Relaxed structures: R3m NiS(11-20) on Cmce P(010)

6 cells of NiS(11-20) on 7 of P(010), with [0001] along [10-2]; the film is strained by +2.5% and −1.6% in the plane and −0.4% along its normal. The learned potential PET-MAD placed the film on the substrate, for up to three pairs of terminations. DFT then relaxed up to 6 Å on each side of the interface, with the rest of the substrate held and the rest of the film rigid, and the same atoms of each slab alone.

The interface (54 Ni, 140 P and 54 S atoms), relaxed in r2SCAN+rVV10:
248
Lattice="3.2871 8.9673 0 -9.8614 4.4837 0 0 0 51.84" pbc="T T F"
P -0.008 0.436 6.548
P -6.582 4.92 6.548
P -3.295 4.92 6.548
P -0.008 4.92 6.548
P -6.582 9.404 6.548
P -3.295 9.404 6.548
P -0.008 9.404 6.548
P -1.651 1.893 6.555
P -8.226 6.376 6.555
P -4.939 6.376 6.555
P -1.651 6.376 6.555
P 1.636 6.376 6.555
P -4.939 10.86 6.555
P -1.651 10.86 6.555
P -4.938 2.674 8.645
P -1.651 2.674 8.645
P -6.583 4.137 8.64
P -3.296 4.137 8.64
P -0.009 4.137 8.64
P -8.225 7.158 8.645
P -4.938 7.158 8.645
P -1.651 7.158 8.645
P 1.636 7.158 8.645
P -6.583 8.621 8.64
P -3.296 8.621 8.64
P -0.009 8.621 8.64
P -4.938 11.641 8.645
P -6.583 13.105 8.64
P -3.287 1.855 11.86
P 0 1.855 11.86
P -8.218 4.871 11.86
P -4.931 4.871 11.86
P -1.644 4.871 11.86
P 1.644 4.871 11.86
P -6.574 6.339 11.86
P -3.287 6.339 11.86
P 0 6.339 11.86
P -4.931 9.354 11.86
P -1.644 9.354 11.86
P 1.644 9.354 11.86
P -6.574 10.822 11.86
P -3.287 10.822 11.86
P -3.287 2.629 13.971
P 0 2.629 13.971
P -8.218 4.097 13.971
P -4.931 4.097 13.971
P -1.644 4.097 13.971
P -6.574 7.112 13.971
P -3.287 7.112 13.971
P 0 7.112 13.971
P -8.218 8.58 13.971
P -4.931 8.58 13.971
P -1.644 8.58 13.971
P 1.644 8.58 13.971
P -6.574 11.596 13.971
P -3.287 11.596 13.971
P 0 0.387 17.19
P -1.644 1.855 17.19
P -6.574 4.871 17.19
P -3.287 4.871 17.19
P 0 4.871 17.19
P -8.218 6.339 17.19
P -4.931 6.339 17.19
P -1.644 6.339 17.19
P 1.644 6.339 17.19
P -6.574 9.354 17.19
P -3.287 9.354 17.19
P 0 9.354 17.19
P -4.931 10.822 17.19
P -1.644 10.822 17.19
P -4.931 2.629 19.301
P -1.644 2.629 19.301
P -6.574 4.097 19.301
P -3.287 4.097 19.301
P 0 4.097 19.301
P -8.218 7.112 19.301
P -4.931 7.112 19.301
P -1.644 7.112 19.301
P 1.644 7.112 19.301
P -6.574 8.58 19.301
P -3.287 8.58 19.301
P 0 8.58 19.301
P -4.931 11.596 19.301
P -6.574 13.064 19.301
P -3.287 1.855 22.52
P 0 1.855 22.52
P -8.218 4.871 22.52
P -4.931 4.871 22.52
P -1.644 4.871 22.52
P 1.644 4.871 22.52
P -6.574 6.339 22.52
P -3.287 6.339 22.52
P 0 6.339 22.52
P -4.931 9.354 22.52
P -1.644 9.354 22.52
P 1.644 9.354 22.52
P -6.574 10.822 22.52
P -3.287 10.822 22.52
P -3.287 2.629 24.631
P 0 2.629 24.631
P -8.218 4.097 24.631
P -4.931 4.097 24.631
P -1.644 4.097 24.631
P -6.574 7.112 24.631
P -3.287 7.112 24.631
P 0 7.112 24.631
P -8.218 8.58 24.631
P -4.931 8.58 24.631
P -1.644 8.58 24.631
P 1.644 8.58 24.631
P -6.574 11.596 24.631
P -3.287 11.596 24.631
P 1.66 6.285 27.62
P -3.264 4.837 27.736
P -0.031 4.876 27.679
P -1.617 10.771 27.737
P -0.02 0.297 27.834
P -8.169 6.175 27.797
P -1.667 6.38 27.765
P -6.56 9.281 27.783
P -3.263 9.273 27.843
P -4.902 10.755 27.808
P -4.972 6.223 27.942
P 0.083 9.361 27.904
P -6.549 4.713 28.04
P -1.557 1.847 28.087
P 1.582 7.024 29.724
P 0.17 4.189 29.799
P -4.802 2.508 29.855
P -3.296 4.155 29.892
P -8.199 7.039 29.86
P -6.636 8.576 29.931
P -6.556 12.876 29.933
P -1.656 7.021 29.963
P -0.014 8.522 30.005
P -3.304 8.556 30.011
P -4.952 11.348 29.969
P -4.974 7.091 30.099
P -6.562 3.822 30.216
P -1.545 2.809 30.273
Ni 1.303 5.469 31.208
Ni -0.789 2.462 32.33
Ni -4.923 6.408 32.27
Ni -3.846 9.209 32.26
S -7.292 11.345 32.42
Ni -6.101 3.567 32.486
S -9.417 5.254 32.495
S -4.15 4.454 32.585
S -3.013 7.327 32.619
S -2.127 10.515 32.613
S 0.772 3.998 32.738
Ni 1.919 8.798 33.081
S -6.512 6.252 33.887
S -5.34 9.152 33.944
S -2.176 2.235 34.025
S 0.02 8.277 34.074
S -4.295 12.166 34.077
S -1.036 5.245 34.189
Ni -7.538 8.205 34.341
Ni -6.373 11.103 34.413
Ni -3.082 4.323 34.475
Ni -8.522 5.21 34.471
Ni -2.02 7.293 34.498
Ni -0.953 10.318 34.459
S 1.927 5.562 35.645
Ni -5.481 7.421 35.57
S 3.018 8.571 35.621
Ni -4.378 10.399 35.643
S 0.827 2.572 35.694
S -4.651 3.291 35.695
Ni -1.116 3.587 35.715
Ni -6.553 4.393 35.696
S -3.574 6.292 35.693
Ni -0.008 6.602 35.694
S -2.48 9.293 35.706
Ni 1.071 9.585 35.675
Ni -3.102 4.345 36.941
Ni -8.571 5.132 36.923
Ni -2.009 7.353 36.946
Ni -7.47 8.123 36.882
Ni -0.916 10.336 36.937
Ni -6.384 11.096 36.903
S -6.445 6.156 37.202
S -5.379 9.133 37.22
S -2.107 2.383 37.271
S -1.012 5.395 37.286
S 0.097 8.37 37.265
S -4.304 12.131 37.256
S 0.096 0.548 38.809
S 1.192 3.537 38.809
S -4.287 4.284 38.809
S 2.288 6.526 38.809
S -3.191 7.273 38.809
S -2.095 10.262 38.809
Ni -0.917 2.498 39.149
Ni -6.396 3.245 39.149
Ni 0.178 5.487 39.149
Ni -5.3 6.234 39.149
Ni 1.274 8.476 39.149
Ni -4.205 9.223 39.149
S -2.474 1.42 40.389
Ni -4.376 2.554 40.39
S -1.378 4.41 40.389
S -6.857 5.157 40.389
Ni -3.28 5.543 40.39
Ni -8.759 6.291 40.39
S -0.282 7.399 40.389
S -5.761 8.146 40.389
Ni -2.185 8.533 40.39
Ni -7.663 9.28 40.39
S -4.665 11.135 40.389
Ni -6.568 12.269 40.39
Ni -0.905 2.525 41.617
Ni -6.384 3.272 41.617
Ni 0.19 5.514 41.617
Ni -5.288 6.261 41.617
Ni 1.286 8.503 41.617
Ni -4.192 9.251 41.617
S 0.086 0.457 41.942
S 1.181 3.446 41.942
S -4.297 4.193 41.942
S 2.277 6.435 41.942
S -3.202 7.182 41.942
S -2.106 10.171 41.942
S -1.774 2.809 43.636
S -7.253 3.556 43.636
S -0.679 5.798 43.636
S -6.157 6.545 43.636
S 0.417 8.787 43.636
S -5.062 9.534 43.636
Ni -3.606 3.788 43.958
Ni -9.085 4.536 43.958
Ni -2.51 6.778 43.958
Ni -7.989 7.525 43.958
Ni -1.414 9.767 43.958
Ni -6.893 10.514 43.958
Ni -1.324 0.934 44.59
Ni -0.228 3.923 44.59
Ni -5.706 4.67 44.59
Ni 0.868 6.912 44.59
Ni -4.611 7.659 44.59
Ni -3.515 10.648 44.59
S 0.552 1.911 45.329
S -4.926 2.659 45.329
S 1.648 4.901 45.329
S -3.831 5.648 45.329
S 2.744 7.89 45.329
S -2.735 8.637 45.329

The strained slab of R3m NiS(11-20) alone (54 Ni and 54 S atoms), relaxed in r2SCAN+rVV10:
108
Lattice="3.2871 8.9673 0 -9.8614 4.4837 0 0 0 25.92" pbc="T T F"
S -3.951 4.886 6.509
S -9.429 5.634 6.509
S -2.855 7.875 6.509
S -8.334 8.623 6.509
S -1.759 10.865 6.509
S -7.238 11.612 6.509
Ni -0.069 3.053 7.447
Ni -5.548 3.8 7.446
Ni 1.026 6.042 7.446
Ni -4.452 6.789 7.446
Ni 2.122 9.031 7.446
Ni -3.357 9.778 7.446
S -2.051 2.143 8.104
S -0.956 5.132 8.104
S -6.434 5.878 8.104
S 0.14 8.121 8.104
S -5.338 8.868 8.104
S -4.243 11.857 8.104
Ni -3.104 4.532 8.514
Ni -8.582 5.28 8.514
Ni -2.008 7.521 8.514
Ni -7.487 8.269 8.514
Ni -0.912 10.511 8.514
Ni -6.391 11.258 8.514
S 0.86 2.66 9.7
S -4.619 3.407 9.7
S 1.955 5.649 9.7
S -3.523 6.396 9.7
S 3.051 8.638 9.7
S -2.428 9.385 9.7
Ni -1.102 3.624 9.787
Ni -6.58 4.371 9.787
Ni -0.006 6.613 9.787
Ni -5.485 7.36 9.787
Ni 1.09 9.602 9.786
Ni -4.389 10.349 9.787
Ni -3.098 4.386 10.986
Ni -8.576 5.133 10.986
Ni -2.002 7.375 10.986
Ni -7.48 8.123 10.986
Ni -0.906 10.364 10.986
Ni -6.385 11.112 10.986
S -2.083 2.41 11.319
S -0.987 5.399 11.319
S -6.466 6.146 11.319
S 0.109 8.388 11.319
S -5.37 9.135 11.319
S -4.274 12.124 11.319
S 0.114 0.549 12.873
S 1.21 3.538 12.873
S -4.268 4.285 12.873
S 2.306 6.527 12.873
S -3.173 7.274 12.873
S -2.077 10.263 12.873
Ni -0.899 2.498 13.212
Ni -6.378 3.246 13.212
Ni 0.197 5.488 13.212
Ni -5.282 6.235 13.212
Ni 1.292 8.477 13.212
Ni -4.186 9.224 13.212
S -2.456 1.421 14.453
Ni -4.358 2.555 14.453
S -1.36 4.41 14.453
S -6.838 5.158 14.453
Ni -3.262 5.544 14.453
Ni -8.741 6.292 14.453
S -0.264 7.4 14.453
S -5.743 8.147 14.453
Ni -2.167 8.533 14.453
Ni -7.645 9.281 14.453
S -4.647 11.136 14.453
Ni -6.549 12.27 14.453
Ni -0.887 2.526 15.681
Ni -6.366 3.273 15.681
Ni 0.209 5.515 15.681
Ni -5.27 6.262 15.681
Ni 1.304 8.504 15.681
Ni -4.174 9.251 15.681
S 0.104 0.458 16.005
S 1.2 3.447 16.005
S -4.279 4.194 16.005
S 2.295 6.436 16.005
S -3.183 7.183 16.005
S -2.088 10.172 16.005
S -1.756 2.81 17.7
S -7.235 3.557 17.7
S -0.661 5.799 17.7
S -6.139 6.546 17.7
S 0.435 8.788 17.7
S -5.043 9.535 17.7
Ni -3.588 3.789 18.021
Ni -9.066 4.537 18.021
Ni -2.492 6.779 18.021
Ni -7.971 7.526 18.021
Ni -1.396 9.768 18.021
Ni -6.875 10.515 18.021
Ni -1.305 0.934 18.653
Ni -0.21 3.924 18.653
Ni -5.688 4.671 18.653
Ni 0.886 6.913 18.653
Ni -4.592 7.66 18.653
Ni -3.497 10.649 18.653
S 0.57 1.912 19.393
S -4.908 2.66 19.393
S 1.666 4.902 19.393
S -3.813 5.649 19.393
S 2.762 7.891 19.393
S -2.717 8.638 19.393

The interface (54 Ni, 140 P and 54 S atoms), relaxed in r2SCAN+rVV10:
248
Lattice="3.2871 8.9673 0 -9.8614 4.4837 0 0 0 51.84" pbc="T T F"
P -0.008 0.436 6.525
P -1.651 1.893 6.532
P -6.582 4.92 6.525
P -3.295 4.92 6.525
P -0.008 4.92 6.525
P -8.226 6.376 6.532
P -4.939 6.376 6.532
P -1.651 6.376 6.532
P 1.636 6.376 6.532
P -6.582 9.404 6.525
P -3.295 9.404 6.525
P -0.008 9.404 6.525
P -4.939 10.86 6.532
P -1.651 10.86 6.532
P -4.938 2.674 8.622
P -1.651 2.674 8.622
P -6.583 4.137 8.617
P -3.296 4.137 8.617
P -0.009 4.137 8.617
P -8.225 7.158 8.622
P -4.938 7.158 8.622
P -1.651 7.158 8.622
P 1.636 7.158 8.622
P -6.583 8.621 8.617
P -3.296 8.621 8.617
P -0.009 8.621 8.617
P -4.938 11.641 8.622
P -6.583 13.105 8.617
P -3.287 1.855 11.837
P 0 1.855 11.837
P -8.218 4.871 11.837
P -4.931 4.871 11.837
P -1.644 4.871 11.837
P 1.644 4.871 11.837
P -6.574 6.339 11.837
P -3.287 6.339 11.837
P 0 6.339 11.837
P -4.931 9.354 11.837
P -1.644 9.354 11.837
P 1.644 9.354 11.837
P -6.574 10.822 11.837
P -3.287 10.822 11.837
P -3.287 2.629 13.948
P 0 2.629 13.948
P -8.218 4.097 13.948
P -4.931 4.097 13.948
P -1.644 4.097 13.948
P -6.574 7.112 13.948
P -3.287 7.112 13.948
P 0 7.112 13.948
P -8.218 8.58 13.948
P -4.931 8.58 13.948
P -1.644 8.58 13.948
P 1.644 8.58 13.948
P -6.574 11.596 13.948
P -3.287 11.596 13.948
P 0 0.387 17.167
P -1.644 1.855 17.167
P -6.574 4.871 17.167
P -3.287 4.871 17.167
P 0 4.871 17.167
P -8.218 6.339 17.167
P -4.931 6.339 17.167
P -1.644 6.339 17.167
P 1.644 6.339 17.167
P -6.574 9.354 17.167
P -3.287 9.354 17.167
P 0 9.354 17.167
P -4.931 10.822 17.167
P -1.644 10.822 17.167
P -4.931 2.629 19.278
P -1.644 2.629 19.278
P -6.574 4.097 19.278
P -3.287 4.097 19.278
P 0 4.097 19.278
P -8.218 7.112 19.278
P -4.931 7.112 19.278
P -1.644 7.112 19.278
P 1.644 7.112 19.278
P -6.574 8.58 19.278
P -3.287 8.58 19.278
P 0 8.58 19.278
P -4.931 11.596 19.278
P -6.574 13.064 19.278
P -3.287 1.855 22.497
P 0 1.855 22.497
P -8.218 4.871 22.497
P -4.931 4.871 22.497
P -1.644 4.871 22.497
P 1.644 4.871 22.497
P -6.574 6.339 22.497
P -3.287 6.339 22.497
P 0 6.339 22.497
P -4.931 9.354 22.497
P -1.644 9.354 22.497
P 1.644 9.354 22.497
P -6.574 10.822 22.497
P -3.287 10.822 22.497
P -3.287 2.629 24.608
P 0 2.629 24.608
P -8.218 4.097 24.608
P -4.931 4.097 24.608
P -1.644 4.097 24.608
P -6.574 7.112 24.608
P -3.287 7.112 24.608
P 0 7.112 24.608
P -8.218 8.58 24.608
P -4.931 8.58 24.608
P -1.644 8.58 24.608
P 1.644 8.58 24.608
P -6.574 11.596 24.608
P -3.287 11.596 24.608
P -1.63 1.772 27.653
P -0.006 4.816 27.726
P -6.584 9.274 27.743
P -3.258 9.311 27.744
P 0.001 9.273 27.691
P -4.939 10.75 27.714
P 0.01 0.288 27.772
P -6.538 4.767 27.754
P -8.195 6.226 27.753
P -4.915 6.268 27.776
P -1.652 6.279 27.838
P 1.647 6.28 27.752
P -1.612 10.785 27.796
P -3.275 4.806 27.869
P -1.622 2.504 29.777
P 0.015 3.985 29.805
P 0.045 8.567 29.828
P -4.944 11.495 29.833
P -6.561 3.991 29.872
P -8.206 7.003 29.861
P 1.639 7.028 29.883
P -4.91 7.075 29.877
P -1.634 7.126 29.946
P -6.593 8.515 29.878
P -3.288 8.584 29.865
P -6.571 12.991 29.908
P -4.912 2.509 29.958
P -3.253 3.994 29.993
S -1.759 2.067 32.709
S -0.663 5.066 32.716
S -6.192 5.866 32.684
S 0.425 8.071 32.725
S -5.073 8.858 32.705
S -3.962 11.839 32.717
Ni -2.666 4.148 33.067
Ni -1.57 7.122 33.088
Ni -7.046 7.938 33.129
Ni -8.138 4.928 33.177
Ni -0.46 10.122 33.153
Ni -5.938 10.915 33.158
S -4.271 3.092 34.106
S -3.185 6.061 34.107
S -8.656 6.864 34.111
S -2.083 9.038 34.13
S -7.558 9.846 34.129
S -6.457 12.818 34.167
Ni -0.753 3.326 34.348
Ni -5.139 7.037 34.337
Ni -6.216 4.051 34.363
Ni 0.346 6.308 34.357
Ni 1.456 9.29 34.389
Ni -4.026 10.019 34.361
Ni -2.748 3.973 35.57
Ni -8.198 4.672 35.638
Ni -1.647 6.967 35.579
Ni -7.122 7.678 35.604
Ni -0.546 9.914 35.62
Ni -6.011 10.673 35.619
S -1.741 2.016 35.884
S -0.659 5.006 35.885
S -6.126 5.723 35.884
S 0.456 7.979 35.892
S -5.037 8.706 35.884
S -3.916 11.688 35.885
S -3.951 3.857 37.438
S -2.854 6.847 37.44
S -8.336 7.59 37.446
S -9.428 4.598 37.458
S -1.758 9.829 37.453
S -7.235 10.578 37.452
Ni -0.588 2.071 37.793
Ni -6.067 2.818 37.793
Ni 0.507 5.06 37.793
Ni -4.971 5.807 37.793
Ni 1.603 8.049 37.793
Ni -3.876 8.796 37.793
S -2.145 0.993 39.034
Ni -4.047 2.127 39.034
S -1.049 3.983 39.034
S -6.528 4.73 39.034
Ni -2.952 5.116 39.034
Ni -8.43 5.864 39.034
S 0.046 6.972 39.034
S -5.432 7.719 39.034
Ni -1.856 8.105 39.034
Ni -7.334 8.853 39.034
S -4.336 10.708 39.034
Ni -6.239 11.842 39.034
Ni -0.589 2.071 40.278
Ni -6.067 2.819 40.278
Ni 0.507 5.06 40.278
Ni -4.972 5.808 40.278
Ni 1.603 8.05 40.278
Ni -3.876 8.797 40.278
S -3.955 3.858 40.614
S -9.434 4.605 40.614
S -2.859 6.847 40.614
S -8.338 7.595 40.614
S -1.764 9.836 40.614
S -7.242 10.584 40.614
S -1.708 2.039 42.204
S -0.612 5.028 42.204
S -6.091 5.775 42.204
S 0.484 8.017 42.204
S -4.995 8.764 42.204
S -3.899 11.753 42.204
Ni -2.731 3.927 42.402
Ni -8.21 4.674 42.402
Ni -1.636 6.916 42.402
Ni -7.114 7.663 42.402
Ni -0.54 9.905 42.402
Ni -6.019 10.653 42.402
Ni -0.758 3.442 43.73
Ni -6.237 4.189 43.73
Ni 0.338 6.431 43.73
Ni -5.141 7.179 43.73
Ni 1.433 9.42 43.73
Ni -4.045 10.168 43.73
S -4.218 3.526 44.021
S -3.122 6.515 44.021
S -8.601 7.262 44.021
S -2.026 9.504 44.021
S -7.505 10.251 44.021
S -6.409 13.24 44.021
Ni -2.577 4.626 44.875
Ni -8.056 5.373 44.875
Ni -1.481 7.615 44.875
Ni -6.96 8.362 44.875
Ni -0.385 10.604 44.875
Ni -5.864 11.351 44.875
S -1.835 2.637 45.529
S -7.313 3.384 45.529
S -0.739 5.626 45.529
S -6.217 6.373 45.529
S 0.357 8.615 45.529
S -5.122 9.363 45.529

The strained slab of R3m NiS(11-20) alone (54 Ni and 54 S atoms), relaxed in r2SCAN+rVV10:
108
Lattice="3.2871 8.9673 0 -9.8614 4.4837 0 0 0 26.88" pbc="T T F"
S -1.763 2.562 6.968
S -0.666 5.548 6.971
S -6.154 6.222 6.993
S 0.43 8.536 6.971
S -5.057 9.209 6.995
S -3.962 12.199 6.993
Ni -2.539 4.557 7.569
Ni -8.057 5.241 7.562
Ni -1.442 7.545 7.569
Ni -6.962 8.231 7.561
Ni -0.346 10.533 7.569
Ni -5.865 11.219 7.563
S -4.183 3.466 8.463
S -3.087 6.456 8.465
S -8.59 7.133 8.498
S -1.99 9.444 8.464
S -7.494 10.121 8.5
S -6.398 13.111 8.499
Ni -6.189 4.223 8.746
Ni -5.093 7.214 8.745
Ni -3.997 10.202 8.747
Ni -0.726 3.42 8.777
Ni 0.37 6.41 8.779
Ni 1.466 9.395 8.78
Ni -8.155 4.799 10.04
Ni -7.059 7.789 10.039
Ni -5.963 10.777 10.04
Ni -2.684 4.007 10.056
Ni -1.588 6.998 10.057
Ni -0.491 9.986 10.057
S -1.723 2.043 10.293
S -0.628 5.033 10.294
S -6.086 5.825 10.281
S 0.467 8.022 10.295
S -4.99 8.814 10.282
S -3.894 11.803 10.282
S -3.928 3.904 11.867
S -9.4 4.66 11.867
S -2.832 6.893 11.868
S -8.304 7.649 11.867
S -1.737 9.883 11.868
S -7.208 10.638 11.867
Ni -0.563 2.123 12.208
Ni -6.042 2.87 12.208
Ni 0.533 5.112 12.208
Ni -4.946 5.859 12.208
Ni 1.628 8.101 12.208
Ni -3.85 8.848 12.208
S -2.12 1.046 13.449
Ni -4.022 2.179 13.449
S -1.024 4.035 13.449
S -6.502 4.782 13.449
Ni -2.926 5.169 13.449
Ni -8.405 5.916 13.449
S 0.072 7.024 13.449
S -5.407 7.771 13.449
Ni -1.831 8.158 13.449
Ni -7.309 8.905 13.449
S -4.311 10.76 13.449
Ni -6.213 11.894 13.449
Ni -0.564 2.124 14.692
Ni -6.042 2.871 14.692
Ni 0.532 5.113 14.692
Ni -4.946 5.86 14.692
Ni 1.628 8.102 14.692
Ni -3.851 8.849 14.692
S -3.93 3.91 15.029
S -9.409 4.658 15.029
S -2.834 6.899 15.029
S -8.313 7.647 15.029
S -1.739 9.889 15.029
S -7.217 10.636 15.029
S -1.682 2.091 16.618
S -0.587 5.08 16.618
S -6.065 5.827 16.618
S 0.509 8.069 16.618
S -4.97 8.816 16.618
S -3.874 11.806 16.618
Ni -2.706 3.979 16.817
Ni -8.185 4.727 16.817
Ni -1.61 6.968 16.817
Ni -7.089 7.716 16.817
Ni -0.515 9.958 16.817
Ni -5.993 10.705 16.817
Ni -0.733 3.494 18.144
Ni -6.212 4.242 18.144
Ni 0.363 6.484 18.144
Ni -5.116 7.231 18.144
Ni 1.459 9.473 18.144
Ni -4.02 10.22 18.144
S -4.192 3.578 18.436
S -3.097 6.567 18.436
S -8.575 7.314 18.436
S -2.001 9.556 18.436
S -7.479 10.303 18.436
S -6.384 13.292 18.436
Ni -3.647 1.689 19.29
Ni -2.552 4.678 19.29
Ni -8.03 5.425 19.29
Ni -1.456 7.667 19.29
Ni -6.934 8.414 19.29
Ni -5.839 11.403 19.29
S -1.809 2.689 19.943
S -7.288 3.437 19.943
S -0.713 5.678 19.943
S -6.192 6.426 19.943
S 0.382 8.668 19.943
S -5.096 9.415 19.943

The interface (54 Ni, 140 P and 54 S atoms), relaxed in r2SCAN+rVV10:
248
Lattice="3.2871 8.9673 0 -9.8614 4.4837 0 0 0 51.2" pbc="T T F"
P -0.008 0.436 6.514
P -1.651 1.893 6.521
P -6.582 4.92 6.514
P -3.295 4.92 6.514
P -0.008 4.92 6.514
P -8.226 6.376 6.521
P -4.939 6.376 6.521
P -1.651 6.376 6.521
P 1.636 6.376 6.521
P -6.582 9.404 6.514
P -3.295 9.404 6.514
P -0.008 9.404 6.514
P -4.939 10.86 6.521
P -1.651 10.86 6.521
P -4.938 2.674 8.611
P -1.651 2.674 8.611
P -6.583 4.137 8.607
P -3.296 4.137 8.607
P -0.009 4.137 8.607
P -8.225 7.158 8.611
P -4.938 7.158 8.611
P -1.651 7.158 8.611
P 1.636 7.158 8.611
P -6.583 8.621 8.607
P -3.296 8.621 8.607
P -0.009 8.621 8.607
P -4.938 11.641 8.611
P -6.583 13.105 8.607
P -3.287 1.855 11.826
P 0 1.855 11.826
P -8.218 4.871 11.826
P -4.931 4.871 11.826
P -1.644 4.871 11.826
P 1.644 4.871 11.826
P -6.574 6.339 11.826
P -3.287 6.339 11.826
P 0 6.339 11.826
P -4.931 9.354 11.826
P -1.644 9.354 11.826
P 1.644 9.354 11.826
P -6.574 10.822 11.826
P -3.287 10.822 11.826
P -3.287 2.629 13.938
P 0 2.629 13.938
P -8.218 4.097 13.938
P -4.931 4.097 13.938
P -1.644 4.097 13.938
P -6.574 7.112 13.938
P -3.287 7.112 13.938
P 0 7.112 13.938
P -8.218 8.58 13.938
P -4.931 8.58 13.938
P -1.644 8.58 13.938
P 1.644 8.58 13.938
P -6.574 11.596 13.938
P -3.287 11.596 13.938
P 0 0.387 17.156
P -1.644 1.855 17.156
P -6.574 4.871 17.156
P -3.287 4.871 17.156
P 0 4.871 17.156
P -8.218 6.339 17.156
P -4.931 6.339 17.156
P -1.644 6.339 17.156
P 1.644 6.339 17.156
P -6.574 9.354 17.156
P -3.287 9.354 17.156
P 0 9.354 17.156
P -4.931 10.822 17.156
P -1.644 10.822 17.156
P -4.931 2.629 19.267
P -1.644 2.629 19.267
P -6.574 4.097 19.267
P -3.287 4.097 19.267
P 0 4.097 19.267
P -8.218 7.112 19.267
P -4.931 7.112 19.267
P -1.644 7.112 19.267
P 1.644 7.112 19.267
P -6.574 8.58 19.267
P -3.287 8.58 19.267
P 0 8.58 19.267
P -4.931 11.596 19.267
P -6.574 13.064 19.267
P -3.287 1.855 22.486
P 0 1.855 22.486
P -8.218 4.871 22.486
P -4.931 4.871 22.486
P -1.644 4.871 22.486
P 1.644 4.871 22.486
P -6.574 6.339 22.486
P -3.287 6.339 22.486
P 0 6.339 22.486
P -4.931 9.354 22.486
P -1.644 9.354 22.486
P 1.644 9.354 22.486
P -6.574 10.822 22.486
P -3.287 10.822 22.486
P -3.287 2.629 24.597
P 0 2.629 24.597
P -8.218 4.097 24.597
P -4.931 4.097 24.597
P -1.644 4.097 24.597
P -6.574 7.112 24.597
P -3.287 7.112 24.597
P 0 7.112 24.597
P -8.218 8.58 24.597
P -4.931 8.58 24.597
P -1.644 8.58 24.597
P 1.644 8.58 24.597
P -6.574 11.596 24.597
P -3.287 11.596 24.597
P -1.656 6.199 27.518
P 0.111 4.81 27.624
P -1.721 1.939 27.711
P -6.57 4.981 27.712
P 0.015 0.557 27.815
P -3.415 4.844 27.81
P 1.759 6.325 27.774
P -4.96 6.402 27.764
P -6.534 9.274 27.84
P 0.024 9.307 27.832
P -8.169 6.441 27.898
P -4.86 10.698 27.926
P -1.662 10.718 28.098
P -3.245 9.219 28.209
P -1.546 6.766 29.65
P -1.647 2.731 29.81
P -0.051 4.237 29.795
P 1.854 7.112 29.917
P 0.005 8.33 29.891
P -5.112 11.65 29.943
P -3.315 4.187 30.027
P -6.589 8.621 30.043
P -6.542 13.334 29.963
P -6.556 4 30.12
P -5.021 6.994 30.14
P -8.319 7.182 30.144
P -4.819 2.551 30.226
P -3.109 8.204 30.289
Ni -6.493 10.487 31.288
Ni -8.842 5.549 31.608
S -4.446 10.174 32.059
S -6.927 4.405 32.186
Ni -3.119 4.81 32.205
Ni -7.543 8.319 32.15
S 0.961 9.795 32.237
Ni -1.038 10.687 32.2
S -0.167 6.859 32.328
Ni -2.092 7.833 32.349
S -1.22 3.852 32.356
S -5.653 7.33 32.407
Ni -0.775 1.941 33.306
Ni 0.374 4.97 33.323
Ni -5.242 5.418 33.295
Ni 1.457 7.934 33.29
Ni -3.102 11.458 33.273
Ni -4.127 8.474 33.427
S -7.438 10.425 33.444
S -4.267 3.511 33.573
S -9.72 4.506 33.57
S -3.16 6.489 33.639
S -2.099 9.554 33.714
S -8.684 7.492 33.77
S -2.042 1.75 35.231
S -6.447 5.443 35.216
S 0.183 7.72 35.231
S -4.287 11.449 35.181
S -0.924 4.743 35.256
S -5.344 8.443 35.265
Ni -8.554 4.484 35.523
Ni -6.351 10.441 35.487
Ni -3.091 3.677 35.553
Ni -1.976 6.665 35.575
Ni -7.442 7.449 35.584
Ni -0.882 9.659 35.581
S -4.644 2.619 36.788
Ni -1.057 3.008 36.812
Ni -6.554 3.732 36.789
S -3.547 5.6 36.79
Ni 0.056 6.008 36.817
S -9.011 6.376 36.814
Ni -5.443 6.724 36.812
S -2.448 8.594 36.813
Ni 1.145 8.986 36.81
S -7.897 9.393 36.773
Ni -4.354 9.735 36.808
S -6.809 12.369 36.761
Ni -3.076 3.7 38.045
Ni -8.555 4.447 38.045
Ni -1.98 6.689 38.045
Ni -7.459 7.436 38.045
Ni -0.885 9.678 38.045
Ni -6.363 10.425 38.045
S -2.06 1.75 38.382
S -0.964 4.739 38.382
S -6.443 5.486 38.382
S 0.132 7.728 38.382
S -5.347 8.476 38.382
S -4.251 11.465 38.382
S -4.254 3.617 39.939
S -3.158 6.606 39.939
S -8.637 7.354 39.939
S -2.062 9.595 39.939
S -7.541 10.343 39.939
S -6.445 13.332 39.939
Ni -0.858 1.861 40.283
Ni 0.238 4.85 40.283
Ni -5.241 5.597 40.283
Ni 1.333 7.839 40.283
Ni -4.145 8.587 40.283
Ni -3.05 11.576 40.283
S -1.314 3.811 41.484
S -6.793 4.558 41.484
Ni -3.271 4.805 41.52
Ni -8.749 5.552 41.52
S -0.218 6.8 41.484
S -5.697 7.548 41.484
Ni -2.175 7.794 41.52
Ni -7.653 8.541 41.52
S 0.877 9.789 41.484
S -4.601 10.537 41.484
Ni -1.079 10.783 41.52
Ni -6.558 11.53 41.52
Ni -0.918 1.938 42.779
Ni 0.178 4.928 42.779
Ni -5.3 5.675 42.779
Ni 1.274 7.917 42.779
Ni -4.205 8.664 42.779
Ni -3.109 11.653 42.779
S -4.301 3.402 43.167
S -3.205 6.391 43.167
S -8.684 7.138 43.167
S -2.11 9.38 43.167
S -7.588 10.127 43.167
S -6.493 13.116 43.167
Ni -2.519 4.395 44.065
Ni -7.997 5.142 44.065
Ni -1.423 7.384 44.065
Ni -6.902 8.131 44.065
Ni -0.327 10.373 44.065
Ni -5.806 11.12 44.065
S -1.863 2.433 44.718
S -0.768 5.423 44.718
S -6.246 6.17 44.718
S 0.328 8.412 44.718
S -5.151 9.159 44.718
S -4.055 12.148 44.718
